Relaxed structures from a DFT study of a Si dangling bond (backed by two Si and one O) near the interface of HfO2/SiO2 on Si(001) (model 2)

They can include metastable forms and reference structures, such as a clean host or a free molecule. Learned potentials proposed many of the starting structures, and made any amorphous part.

A reaction's end (H5Hf33O130Si122, charge +1), relaxed in r2SCAN:
290
Lattice="10.8885 0 0 0 10.8885 0 -0.2638 -0.329 39.0348" pbc="T T T"
O 7.944 7.989 0.182
O 2.732 8.072 0.238
O 2.654 2.577 0.338
Si 9.015 9.18 0.537
Si 7.345 1.631 0.613
Si 1.645 6.893 0.566
Si 1.563 1.426 0.717
Si 8.962 3.444 0.696
Si 6.831 6.883 0.659
Si 3.835 9.194 0.714
Si 3.737 3.715 0.773
Si 10.768 8.023 1.709
Si 5.453 2.526 1.832
Si 10.758 2.537 1.936
Si 8.017 5.24 1.891
Si 2.609 5.316 2.044
Si 2.661 10.729 2.019
Si 8.082 10.763 2.02
Si 5.357 8.037 2.058
Si 9.452 6.643 3.179
Si 1.206 9.34 3.239
Si 4.08 1.209 3.291
Si 1.194 3.947 3.319
Si 6.681 3.92 3.302
Si 9.505 1.154 3.367
Si 4.01 6.635 3.38
Si 6.686 9.44 3.377
Si 2.649 2.579 4.612
Si 8.083 2.557 4.641
Si 2.59 8.012 4.64
Si 8.1 8.008 4.606
Si 5.351 5.256 4.706
Si 10.75 5.317 4.659
Si 10.828 10.681 4.703
Si 5.334 10.758 4.743
Si 1.311 1.197 5.997
Si 6.728 1.227 6.045
Si 3.972 3.917 6.047
Si 9.413 3.931 6.019
Si 6.733 6.649 5.997
Si 1.252 6.653 6.016
Si 9.432 9.346 6.036
Si 3.946 9.365 6.032
Si 10.812 2.558 7.342
Si 5.365 2.577 7.4
Si 2.611 5.299 7.385
Si 8.062 5.292 7.382
Si 5.338 7.993 7.356
Si 10.795 7.997 7.394
Si 2.619 10.733 7.402
Si 8.068 10.728 7.386
Si 4.004 1.2 8.73
Si 9.442 1.214 8.725
Si 1.257 3.924 8.729
Si 9.425 6.641 8.74
Si 6.697 9.347 8.727
Si 6.713 3.953 8.771
Si 3.979 6.654 8.758
Si 1.252 9.366 8.76
Si 2.65 2.576 10.063
Si 8.121 2.606 10.108
Si 5.337 5.299 10.133
Si 10.77 5.277 10.089
Si 2.622 8.023 10.135
Si 8.06 7.99 10.098
Si 5.342 10.709 10.077
Si 10.741 10.702 10.096
Si 1.258 1.197 11.347
Si 6.744 1.187 11.368
Si 1.216 6.634 11.448
Si 3.99 3.913 11.479
Si 9.455 3.975 11.542
Si 6.715 6.653 11.497
Si 9.383 9.339 11.498
Si 4 9.391 11.499
Si 5.412 2.493 12.748
Si 2.565 -0.102 12.762
Si 0.029 2.57 12.766
Si 2.584 5.29 12.794
Si 8.003 10.741 12.814
Si 8.05 5.328 12.941
Si 10.725 7.947 12.857
Si 5.398 8.048 12.862
Si 9.508 1.193 14.026
Si 3.941 1.264 14.099
Si 3.985 6.649 14.101
Si 1.247 9.355 14.093
Si 6.665 3.848 14.217
Si 1.341 3.876 14.242
Si 6.634 9.494 14.317
Si 9.345 6.723 14.404
Si 4.921 4.922 15.343
Si 8.381 2.704 15.39
Si 3.361 3.134 15.43
Si 10.519 4.938 15.43
Si 2.786 8.178 15.393
Si 10.652 10.577 15.403
Si 4.848 10.553 15.551
Si 8.256 8.518 15.71
O 3.838 9.317 15.941
O 9.388 3.844 15.952
O 9.419 9.652 16.042
H 0.401 0.361 16.571
H 8.501 0.761 16.625
O 2.046 7.448 16.641
O 0.425 5.301 16.78
H 5.249 5.255 16.758
O 8.165 1.639 16.895
O 5.081 0.425 16.992
O 3.78 2.721 16.996
O 7.547 8.355 17.196
Si 1.179 6.46 17.567
Si 4.658 1.712 17.899
O 0.009 7.335 18.246
O 6.144 2.152 18.502
Si 7.594 1.429 18.566
O 2.158 5.634 18.561
O 7.534 10.702 18.572
Si 7.571 9.066 18.66
O 3.854 7.492 19.098
O 3.668 1.531 19.183
O 8.92 8.634 19.427
O 4.233 10.011 19.427
O 6.327 8.493 19.537
O 8.673 2.059 19.555
Si 3.083 6.213 19.742
Si 10.352 7.896 19.654
Si 4.75 8.565 19.912
Si 3.663 0.357 20.274
O 4.229 5.226 20.265
O 0.596 8.778 20.319
O 10.479 3.843 20.573
O 9.953 6.604 20.612
O 6.833 5.791 20.832
O 2.234 -0.088 20.939
Si 9.682 2.443 20.854
O 2.029 6.571 20.946
O 10.745 1.181 21.017
Si 5.442 5.14 21.335
O 4.589 0.71 21.532
O 4.253 8.4 21.459
O 5.558 3.582 21.708
O 6.987 10.472 21.716
Hf 8.287 6.697 21.801
Hf 1.962 8.52 21.774
Si 1.035 0.565 21.94
Hf 0.283 5.262 21.876
O 8.771 2.488 22.193
O 9.135 8.648 22.232
Si 5.716 0.231 22.546
O 6.854 7.984 22.689
Si 7.745 9.383 22.673
O 0.692 10.037 22.705
O 5.099 5.798 22.831
O 1.7 1.593 22.943
O 9.26 5.446 22.902
O 0.589 7.381 23.005
O 0.04 3.683 23.051
O 2.061 5.046 23.16
O 6.134 1.502 23.469
O 2.942 8.219 23.573
Hf 5.435 3.507 23.654
Hf 4.947 7.734 23.679
O 5.43 10.001 23.716
Hf 9.161 3.354 23.958
O 8.216 10.121 24.033
Hf 1.659 3.207 24.147
Hf 10.381 8.902 24.084
O 3.707 2.773 24.328
O 7.231 3.999 24.283
Hf 1.974 6.588 24.517
O 8.961 7.764 25.011
Hf 6.737 0.378 25.242
O -0.088 2.433 25.229
O 3.839 6.548 25.203
O 8.302 1.873 25.282
O 6.172 7.505 25.326
O 0.65 5.24 25.355
O 0.124 10.286 25.445
O 0.669 7.85 25.648
O 5.237 4.339 25.871
O 9.117 4.493 25.935
O 5.86 1.931 26.141
Hf 9.979 6.357 26.143
O 2.089 3.38 26.161
Hf 9.839 0.849 26.304
Hf 3.935 2.671 26.446
Hf 7.196 3.591 26.411
Hf 7.484 8.549 26.529
O 5.756 10.014 26.463
O 8.255 10.468 26.538
Hf 5.18 6.249 26.783
Hf 0.259 3.727 27.047
O 3.322 0.876 27.193
Hf 1.257 9.474 27.201
O 3.123 8.706 27.299
O 6.871 5.225 27.54
O 8.956 7.531 27.519
O 9.748 2.349 27.693
O 0.068 0.068 27.908
O -0.13 5.574 27.878
O 6.224 7.749 27.896
O 3.825 6.087 28.25
Hf 4.54 10.049 28.158
O 7.254 2.781 28.308
O 3.878 3.363 28.348
O 1.14 2.695 28.53
O 0.763 8.066 28.517
O 6.479 10.051 29.112
Hf 2.844 1.703 29.16
O 2.367 10.226 29.175
Hf 9.935 7.125 29.323
Hf 2.737 7.595 29.252
O 4.655 0.814 29.373
Hf 10.489 1.384 29.461
Hf 7.184 4.472 29.538
O 8.618 0.714 29.611
Hf 6.624 1.25 29.568
O 8.897 5.423 29.747
O 4.421 8.558 29.688
Hf 4.116 4.643 30.015
O 5.911 5.968 30.002
Hf 6.368 8.059 29.966
O 8.513 8.362 30.123
O 5.683 3.145 30.274
O 1.432 1.23 30.523
O 2.701 5.941 30.513
O 2.918 3.149 30.829
O 10.495 10.409 30.79
O 10.473 2.841 31.049
O -0.152 6.441 31.021
O 1.874 8.2 31.053
Hf 1.625 10.17 31.188
Hf 8.518 10.277 31.238
O 7.861 3.8 31.384
O 7.048 1.087 31.503
Hf 9.708 4.715 31.584
O 6.747 9.217 31.689
Hf 1.37 2.695 32.034
O 3.379 10.412 32.042
O 4.939 4.677 32.147
Hf 6.17 2.834 32.333
Hf 1.572 6.518 32.251
O 0.821 4.573 32.486
O 5.449 7.365 32.521
O 1.11 0.7 32.915
O 4.758 1.561 32.939
Si 4.773 5.977 33.132
Si 6.184 8.7 33.129
O 8.862 10.322 33.209
Si 4.193 0.104 33.301
O 9.015 5.397 33.285
O 3.217 6.267 33.345
O 0.6 7.613 33.58
O 5.251 9.846 33.776
O 6.617 3.332 34.179
O 7.412 8.405 34.151
Si 1.657 0.895 34.427
O 1.587 2.595 34.373
O 5.641 5.769 34.468
O 3.142 0.317 34.561
Si 8.555 9.519 34.581
Si 9.259 5.155 34.852
O 10.199 3.815 34.993
Si 0.056 7.651 35.085
Si 6.428 4.553 35.195
O 9.92 8.903 35.219
Si 0.81 3.562 35.515
O 10.068 6.364 35.522
O 0.738 0.386 35.64
O 1.65 4.897 35.738
O 7.897 5.002 35.699
O 7.899 10.388 35.803
O 1.354 7.552 36.092
O 5.503 4.259 36.487
Si 1.943 6.169 36.721
O 0.738 2.662 36.858
O 3.56 6.184 36.912
Si 0.22 1.128 36.994
O 9.508 1.092 37.091
Si 8.339 -0.021 37.277
Si 4.69 5.184 37.526
O 7.106 0.673 38.099
O 1.157 5.877 38.13
O 8.982 9.648 38.16
O 0.839 0.45 38.318
H 9.076 3.51 38.349
O 3.931 4.113 38.448
O 5.756 6.057 38.375
H 4.202 9.462 38.544

A reaction's end (H5Hf33O130Si122, charge +1), relaxed in r2SCAN:
290
Lattice="10.8885 0 0 0 10.8885 0 -0.2638 -0.329 39.0348" pbc="T T T"
O 7.957 7.987 0.187
O 2.746 8.071 0.244
O 2.668 2.576 0.342
Si 9.028 9.179 0.537
Si 7.358 1.629 0.614
Si 1.658 6.891 0.566
Si 1.575 1.425 0.716
Si 8.975 3.442 0.695
Si 6.842 6.882 0.656
Si 3.85 9.193 0.714
Si 3.75 3.715 0.776
Si 10.782 8.023 1.71
Si 5.468 2.525 1.833
Si 10.772 2.536 1.936
Si 8.03 5.239 1.887
Si 2.622 5.315 2.048
Si 2.675 10.73 2.018
Si 8.097 10.762 2.022
Si 5.371 8.037 2.059
Si 9.465 6.641 3.177
Si 1.222 9.34 3.239
Si 4.095 1.208 3.291
Si 1.208 3.946 3.321
Si 6.697 3.92 3.302
Si 9.521 1.154 3.369
Si 4.024 6.634 3.381
Si 6.701 9.439 3.378
Si 2.664 2.579 4.612
Si 8.099 2.557 4.641
Si 2.605 8.013 4.641
Si 8.115 8.006 4.605
Si 5.367 5.256 4.707
Si 10.763 5.317 4.659
Si 10.845 10.681 4.705
Si 5.349 10.758 4.743
Si 1.329 1.199 6.001
Si 6.743 1.227 6.044
Si 3.988 3.917 6.047
Si 9.428 3.932 6.02
Si 6.749 6.648 6
Si 1.266 6.652 6.014
Si 9.449 9.343 6.033
Si 3.962 9.365 6.033
Si 10.829 2.561 7.345
Si 5.381 2.578 7.401
Si 2.627 5.3 7.381
Si 8.079 5.291 7.385
Si 5.354 7.993 7.357
Si 10.81 7.994 7.393
Si 2.638 10.734 7.405
Si 8.086 10.726 7.38
Si 4.023 1.202 8.735
Si 9.458 1.211 8.719
Si 1.277 3.93 8.732
Si 9.441 6.641 8.745
Si 6.718 9.348 8.722
Si 6.73 3.951 8.773
Si 3.995 6.651 8.755
Si 1.268 9.363 8.757
Si 2.67 2.582 10.069
Si 8.142 2.6 10.104
Si 5.353 5.299 10.132
Si 10.784 5.276 10.096
Si 2.642 8.025 10.132
Si 8.07 7.988 10.1
Si 5.371 10.71 10.075
Si 10.76 10.701 10.091
Si 1.269 1.2 11.342
Si 6.758 1.198 11.377
Si 4.015 3.914 11.486
Si 9.473 3.963 11.541
Si 1.242 6.635 11.451
Si 6.727 6.65 11.5
Si 9.395 9.347 11.492
Si 4.031 9.387 11.488
Si 2.621 -0.073 12.733
Si 5.444 2.511 12.77
Si 0.047 2.558 12.777
Si 2.604 5.286 12.8
Si 8.008 10.726 12.825
Si 8.049 5.3 12.924
Si 10.712 7.937 12.854
Si 5.411 8.046 12.87
Si 1.362 9.325 14.04
Si 3.975 1.269 14.113
Si 9.436 1.29 14.058
Si 4.011 6.631 14.115
Si 1.373 3.864 14.243
Si 6.72 3.833 14.254
Si 6.642 9.489 14.335
Si 9.339 6.68 14.378
Si 10.505 10.409 15.026
Si 4.959 4.909 15.349
Si 10.549 4.933 15.406
Si 2.836 8.151 15.428
Si 3.387 3.129 15.456
Si 8.347 2.695 15.591
Si 4.87 10.563 15.574
Si 8.237 8.434 15.698
O 9.429 3.862 15.932
O 3.867 9.311 15.937
O 9.531 9.475 15.905
O 0.476 5.333 16.731
O 2.047 7.498 16.675
H 5.266 5.263 16.764
O 5.049 0.427 17.01
O 8.048 1.883 16.958
O 3.787 2.725 17.019
O 7.591 8.345 17.198
H 0.359 0.833 17.511
Si 1.18 6.477 17.576
H 0.497 0.139 17.749
Si 4.644 1.704 17.949
O -0.013 7.325 18.241
Si 7.604 1.468 18.479
O 7.548 10.72 18.515
O 6.086 2.093 18.617
O 2.157 5.647 18.562
Si 7.584 9.11 18.65
O 3.877 7.478 19.099
O 3.587 1.509 19.182
O 8.922 8.653 19.427
O 4.212 10.002 19.431
O 6.333 8.517 19.513
O 8.659 2.037 19.562
Si 3.087 6.213 19.749
Si 10.34 7.897 19.654
Si 4.761 8.565 19.911
Si 3.642 0.345 20.283
O 4.216 5.207 20.268
O 0.598 8.772 20.305
O 10.466 3.828 20.58
O 9.943 6.602 20.607
Si 9.657 2.421 20.836
O 6.818 5.795 20.823
O 2.03 6.575 20.947
O 2.225 -0.114 20.966
O 10.741 1.171 21.015
Si 5.435 5.132 21.334
O 4.58 0.707 21.529
O 4.264 8.392 21.459
O 5.56 3.577 21.71
O 6.981 10.465 21.716
Hf 8.276 6.692 21.795
Hf 1.955 8.521 21.775
Si 1.018 0.557 21.949
Hf 0.269 5.246 21.869
O 8.772 2.47 22.199
O 9.127 8.64 22.23
Si 5.71 0.228 22.541
O 6.847 7.977 22.688
Si 7.737 9.376 22.672
O 0.671 10.027 22.71
O 5.093 5.791 22.83
O 9.246 5.437 22.892
O 1.686 1.583 22.952
O 0.581 7.377 23.005
O 0.031 3.684 23.061
O 2.053 5.038 23.155
O 6.128 1.497 23.468
O 2.936 8.214 23.569
Hf 5.43 3.502 23.653
Hf 4.941 7.729 23.672
O 5.424 9.999 23.714
Hf 9.15 3.339 23.952
O 8.208 10.108 24.036
Hf 1.652 3.201 24.149
Hf 10.371 8.892 24.083
O 3.701 2.77 24.328
O 7.225 3.995 24.288
Hf 1.966 6.579 24.509
O 8.952 7.75 25.011
Hf 6.728 0.371 25.24
O -0.095 2.424 25.232
O 3.83 6.542 25.201
O 8.294 1.863 25.284
O 6.164 7.499 25.323
O 0.648 5.232 25.358
O 0.115 10.276 25.447
O 0.663 7.842 25.649
O 5.231 4.334 25.873
O 9.113 4.484 25.941
O 5.854 1.925 26.142
Hf 9.974 6.347 26.144
O 2.082 3.37 26.163
Hf 9.833 0.84 26.304
Hf 3.931 2.669 26.444
Hf 7.191 3.584 26.412
Hf 7.482 8.541 26.522
O 5.749 10.008 26.462
O 8.248 10.46 26.538
Hf 5.174 6.244 26.778
Hf 0.252 3.718 27.047
O 3.321 0.873 27.198
Hf 1.247 9.461 27.195
O 3.117 8.704 27.299
O 6.864 5.218 27.542
O 8.954 7.525 27.519
O 9.744 2.338 27.696
O 0.065 0.057 27.908
O -0.135 5.566 27.881
O 6.224 7.742 27.892
Hf 4.535 10.047 28.156
O 7.251 2.775 28.31
O 3.875 3.361 28.349
O 3.823 6.086 28.252
O 1.135 2.688 28.531
O 0.761 8.057 28.519
O 6.477 10.048 29.111
Hf 2.842 1.702 29.16
O 2.366 10.217 29.181
Hf 9.934 7.117 29.321
Hf 2.736 7.594 29.252
O 4.652 0.81 29.378
Hf 10.489 1.375 29.46
Hf 7.18 4.468 29.537
O 8.616 0.708 29.617
Hf 6.621 1.244 29.57
O 8.894 5.417 29.75
O 4.421 8.554 29.686
Hf 4.114 4.642 30.013
O 5.91 5.966 30.006
Hf 6.369 8.057 29.956
O 8.514 8.359 30.12
O 5.68 3.142 30.276
O 1.432 1.226 30.524
O 2.7 5.939 30.516
O 2.915 3.149 30.829
O 10.495 10.404 30.794
O 10.472 2.836 31.048
O -0.154 6.434 31.022
O 1.871 8.195 31.056
Hf 1.627 10.164 31.186
Hf 8.518 10.268 31.236
O 7.858 3.795 31.387
O 7.041 1.081 31.506
Hf 9.705 4.708 31.584
O 6.749 9.203 31.691
Hf 1.369 2.691 32.033
O 3.378 10.404 32.048
O 4.938 4.674 32.152
Hf 1.57 6.511 32.25
Hf 6.167 2.83 32.332
O 0.817 4.567 32.49
O 5.436 7.362 32.539
O 1.111 0.699 32.917
O 4.75 1.561 32.94
Si 4.766 5.971 33.139
Si 6.182 8.696 33.132
O 8.863 10.315 33.21
Si 4.193 0.102 33.302
O 9.016 5.389 33.29
O 3.209 6.253 33.354
O 0.598 7.607 33.583
O 5.258 9.85 33.778
O 6.618 3.322 34.183
O 7.409 8.401 34.158
Si 1.66 0.891 34.427
O 1.591 2.592 34.379
O 5.635 5.758 34.477
O 3.144 0.311 34.565
Si 8.556 9.513 34.581
Si 9.261 5.149 34.855
O 10.201 3.809 35.002
Si 0.055 7.645 35.086
Si 6.43 4.544 35.196
O 9.919 8.896 35.224
Si 0.814 3.558 35.517
O 10.071 6.357 35.528
O 0.74 0.383 35.642
O 1.655 4.892 35.743
O 7.898 4.995 35.702
O 7.905 10.386 35.805
O 1.354 7.548 36.095
O 5.511 4.252 36.495
Si 1.949 6.166 36.719
O 0.745 2.66 36.863
O 3.566 6.184 36.913
Si 0.227 1.126 36.995
O 9.515 1.091 37.1
Si 8.348 -0.024 37.276
Si 4.698 5.184 37.525
O 7.115 0.667 38.104
O 1.169 5.876 38.134
O 8.993 9.647 38.162
O 0.849 0.448 38.321
H 9.091 3.508 38.349
O 5.764 6.062 38.374
O 3.94 4.12 38.456
H 4.217 9.46 38.544

A reaction's end (H5Hf33O130Si122, charge +1), relaxed in r2SCAN:
290
Lattice="10.8885 0 0 0 10.8885 0 -0.2638 -0.329 39.0348" pbc="T T T"
O 7.959 7.981 0.189
O 2.751 8.063 0.249
O 2.67 2.572 0.344
Si 9.029 9.173 0.541
Si 7.36 1.624 0.622
Si 1.659 6.887 0.574
Si 1.578 1.42 0.721
Si 8.979 3.435 0.705
Si 6.843 6.876 0.661
Si 3.854 9.186 0.723
Si 3.752 3.71 0.781
Si 10.785 8.019 1.717
Si 5.47 2.521 1.839
Si 10.776 2.529 1.946
Si 8.033 5.234 1.894
Si 2.678 10.725 2.023
Si 8.101 10.756 2.028
Si 2.625 5.309 2.054
Si 5.376 8.03 2.068
Si 9.469 6.635 3.184
Si 1.226 9.335 3.245
Si 4.098 1.203 3.297
Si 1.213 3.94 3.33
Si 6.7 3.914 3.309
Si 9.525 1.145 3.378
Si 4.029 6.627 3.389
Si 6.707 9.432 3.387
Si 2.671 2.573 4.622
Si 8.103 2.551 4.649
Si 2.61 8.007 4.648
Si 8.122 8 4.616
Si 5.372 5.249 4.716
Si 10.768 5.312 4.666
Si 10.851 10.673 4.714
Si 5.355 10.753 4.75
Si 1.335 1.19 6.008
Si 9.434 3.925 6.026
Si 1.272 6.647 6.023
Si 6.755 6.642 6.008
Si 9.458 9.333 6.048
Si 3.968 9.36 6.039
Si 6.749 1.222 6.054
Si 3.995 3.909 6.059
Si 5.388 2.571 7.416
Si 10.836 2.555 7.35
Si 2.632 5.294 7.391
Si 8.087 5.285 7.394
Si 5.361 7.989 7.364
Si 10.821 7.985 7.413
Si 2.646 10.728 7.413
Si 8.094 10.721 7.388
Si 4.027 1.192 8.749
Si 9.467 1.206 8.729
Si 1.283 3.919 8.739
Si 6.726 9.342 8.728
Si 6.74 3.947 8.785
Si 4 6.648 8.763
Si 9.453 6.622 8.761
Si 1.284 9.361 8.774
Si 2.672 2.575 10.078
Si 8.151 2.593 10.117
Si 5.358 5.298 10.137
Si 10.797 5.252 10.118
Si 8.085 7.985 10.101
Si 5.381 10.703 10.086
Si 10.775 10.705 10.102
Si 2.655 8.017 10.153
Si 1.276 1.204 11.37
Si 6.77 1.188 11.386
Si 4.02 3.909 11.487
Si 1.244 6.625 11.463
Si 6.739 6.651 11.496
Si 9.412 9.342 11.491
Si 4.05 9.383 11.51
Si 9.489 3.931 11.573
Si 2.624 -0.087 12.745
Si 0.041 2.517 12.849
Si 5.449 2.507 12.765
Si 2.617 5.283 12.805
Si 8.056 10.746 12.82
Si 8.045 5.286 12.912
Si 5.448 8.044 12.892
Si 10.745 7.957 12.854
Si 9.474 1.17 14.146
Si 3.98 1.271 14.111
Si 4.031 6.628 14.115
Si 1.316 9.357 14.054
Si 6.733 3.818 14.245
Si 1.386 3.874 14.268
Si 9.35 6.67 14.341
Si 6.69 9.539 14.337
Si 4.98 4.903 15.347
Si 10.54 4.937 15.414
Si 2.839 8.181 15.37
Si 10.769 10.58 15.401
Si 3.397 3.136 15.456
Si 8.366 2.667 15.564
Si 4.879 10.575 15.58
Si 8.226 8.387 15.686
O 9.434 3.85 15.917
O 3.895 9.306 15.924
O 9.711 9.329 16.157
H 0.474 0.279 16.631
O 2.042 7.515 16.624
H 5.292 5.254 16.763
O 0.365 5.411 16.776
H 10.189 8.803 16.85
O 5.03 0.438 17.022
O 8.025 1.908 16.959
O 3.771 2.741 17.029
O 7.587 8.341 17.196
Si 1.138 6.561 17.544
Si 4.624 1.719 17.954
O -0.046 7.537 18.13
O 7.514 -0.148 18.489
Si 7.58 1.493 18.47
O 6.064 2.111 18.627
O 2.05 5.739 18.59
Si 7.548 9.137 18.64
O 3.856 7.491 19.099
O 3.566 1.523 19.189
O 8.902 8.712 19.415
O 4.191 10.014 19.431
O 6.311 8.527 19.504
O 8.637 2.046 19.56
Si 10.322 7.957 19.632
Si 3.044 6.245 19.755
Si 4.738 8.579 19.91
Si 3.624 0.358 20.284
O 4.157 5.209 20.253
O 0.593 8.791 20.299
O 9.936 6.619 20.515
O 10.454 3.836 20.58
Si 9.642 2.428 20.826
O 6.763 5.808 20.785
O 2.212 -0.102 20.976
O 10.723 1.176 20.996
O 2.016 6.607 20.974
Si 5.389 5.139 21.311
O 4.567 0.713 21.529
O 4.251 8.407 21.459
O 5.524 3.586 21.694
Hf 8.25 6.71 21.715
O 6.97 10.468 21.701
Hf 1.94 8.546 21.79
Si 0.994 0.572 21.943
Hf 0.246 5.269 21.856
O 8.764 2.473 22.194
O 9.111 8.639 22.2
Si 5.704 0.235 22.531
O 6.835 7.975 22.666
Si 7.725 9.376 22.654
O 0.645 10.045 22.708
O 9.211 5.473 22.824
O 5.062 5.8 22.811
O 1.649 1.611 22.941
O 0.559 7.395 23.003
O 0 3.731 23.075
O 2.032 5.056 23.147
O 6.12 1.506 23.455
Hf 5.411 3.507 23.638
O 2.925 8.233 23.573
Hf 4.929 7.731 23.663
O 5.427 10.006 23.707
Hf 9.124 3.342 23.949
O 8.21 10.109 24.014
Hf 1.63 3.223 24.145
Hf 10.341 8.902 24.08
O 3.681 2.782 24.316
O 7.206 4.003 24.275
Hf 1.949 6.592 24.506
O 8.934 7.758 25.015
Hf 6.716 0.373 25.23
O -0.113 2.433 25.225
O 3.816 6.545 25.19
O 8.28 1.868 25.275
O 6.149 7.506 25.315
O 0.643 5.243 25.363
O 0.1 10.284 25.44
O 0.644 7.852 25.646
O 5.214 4.338 25.864
O 9.096 4.497 25.925
O 5.839 1.928 26.125
Hf 9.962 6.356 26.146
O 2.066 3.371 26.158
Hf 9.821 0.848 26.299
Hf 3.915 2.67 26.435
Hf 7.173 3.592 26.403
Hf 7.464 8.544 26.521
O 5.736 10.014 26.455
O 8.235 10.463 26.522
Hf 5.156 6.248 26.771
Hf 0.239 3.723 27.045
O 3.308 0.875 27.19
Hf 1.233 9.466 27.19
O 3.103 8.706 27.293
O 6.848 5.224 27.534
O 8.936 7.529 27.521
O 9.73 2.345 27.691
O 0.051 0.064 27.902
O -0.154 5.568 27.881
O 6.202 7.746 27.887
O 3.806 6.088 28.243
Hf 4.521 10.048 28.15
O 7.235 2.779 28.298
O 3.862 3.363 28.339
O 1.122 2.692 28.526
O 0.746 8.062 28.512
O 6.464 10.049 29.102
Hf 2.83 1.704 29.154
Hf 2.721 7.597 29.247
O 2.353 10.22 29.174
Hf 9.919 7.124 29.323
O 4.64 0.811 29.37
Hf 10.476 1.379 29.458
Hf 7.167 4.471 29.53
O 8.603 0.711 29.608
Hf 6.609 1.248 29.562
O 8.877 5.426 29.748
O 4.406 8.557 29.682
Hf 4.101 4.644 30.007
O 5.896 5.968 29.997
Hf 6.354 8.061 29.955
O 8.5 8.365 30.12
O 5.668 3.144 30.268
O 1.421 1.229 30.519
O 2.689 5.942 30.509
O 2.903 3.151 30.823
O 10.482 10.411 30.789
O 10.461 2.838 31.046
O -0.167 6.437 31.019
O 1.855 8.198 31.049
Hf 1.614 10.168 31.184
Hf 8.505 10.277 31.237
O 7.846 3.797 31.378
O 7.033 1.085 31.498
Hf 9.693 4.71 31.58
O 6.736 9.212 31.686
Hf 1.359 2.693 32.03
O 3.367 10.404 32.041
O 4.928 4.676 32.144
Hf 1.56 6.514 32.247
Hf 6.155 2.834 32.327
O 0.808 4.569 32.483
O 5.435 7.364 32.526
O 1.101 0.7 32.915
O 4.742 1.56 32.931
Si 4.76 5.974 33.131
Si 6.175 8.699 33.127
O 8.851 10.32 33.209
Si 4.183 0.102 33.296
O 9.008 5.386 33.286
O 3.204 6.261 33.343
O 0.593 7.606 33.582
O 5.246 9.849 33.773
O 6.604 3.326 34.176
O 7.402 8.404 34.152
Si 1.651 0.894 34.425
O 1.582 2.594 34.375
O 5.629 5.763 34.468
O 3.136 0.315 34.559
Si 8.548 9.515 34.581
Si 9.253 5.148 34.853
O 10.195 3.811 35
Si 0.049 7.645 35.086
Si 6.42 4.548 35.192
O 9.914 8.897 35.218
Si 0.808 3.559 35.519
O 10.061 6.359 35.524
O 0.737 0.383 35.642
O 1.648 4.894 35.744
O 7.889 4.995 35.697
O 7.899 10.383 35.809
O 1.347 7.546 36.096
O 5.501 4.256 36.49
Si 1.944 6.166 36.724
O 0.74 2.659 36.862
O 3.561 6.183 36.916
Si 0.224 1.124 36.998
O 9.512 1.085 37.1
Si 8.345 -0.029 37.282
Si 4.694 5.184 37.53
O 7.115 0.663 38.11
O 1.165 5.875 38.139
O 8.992 9.64 38.163
O 0.849 0.448 38.322
H 9.097 3.5 38.359
O 5.763 6.058 38.378
O 3.939 4.116 38.458
H 4.223 9.451 38.552
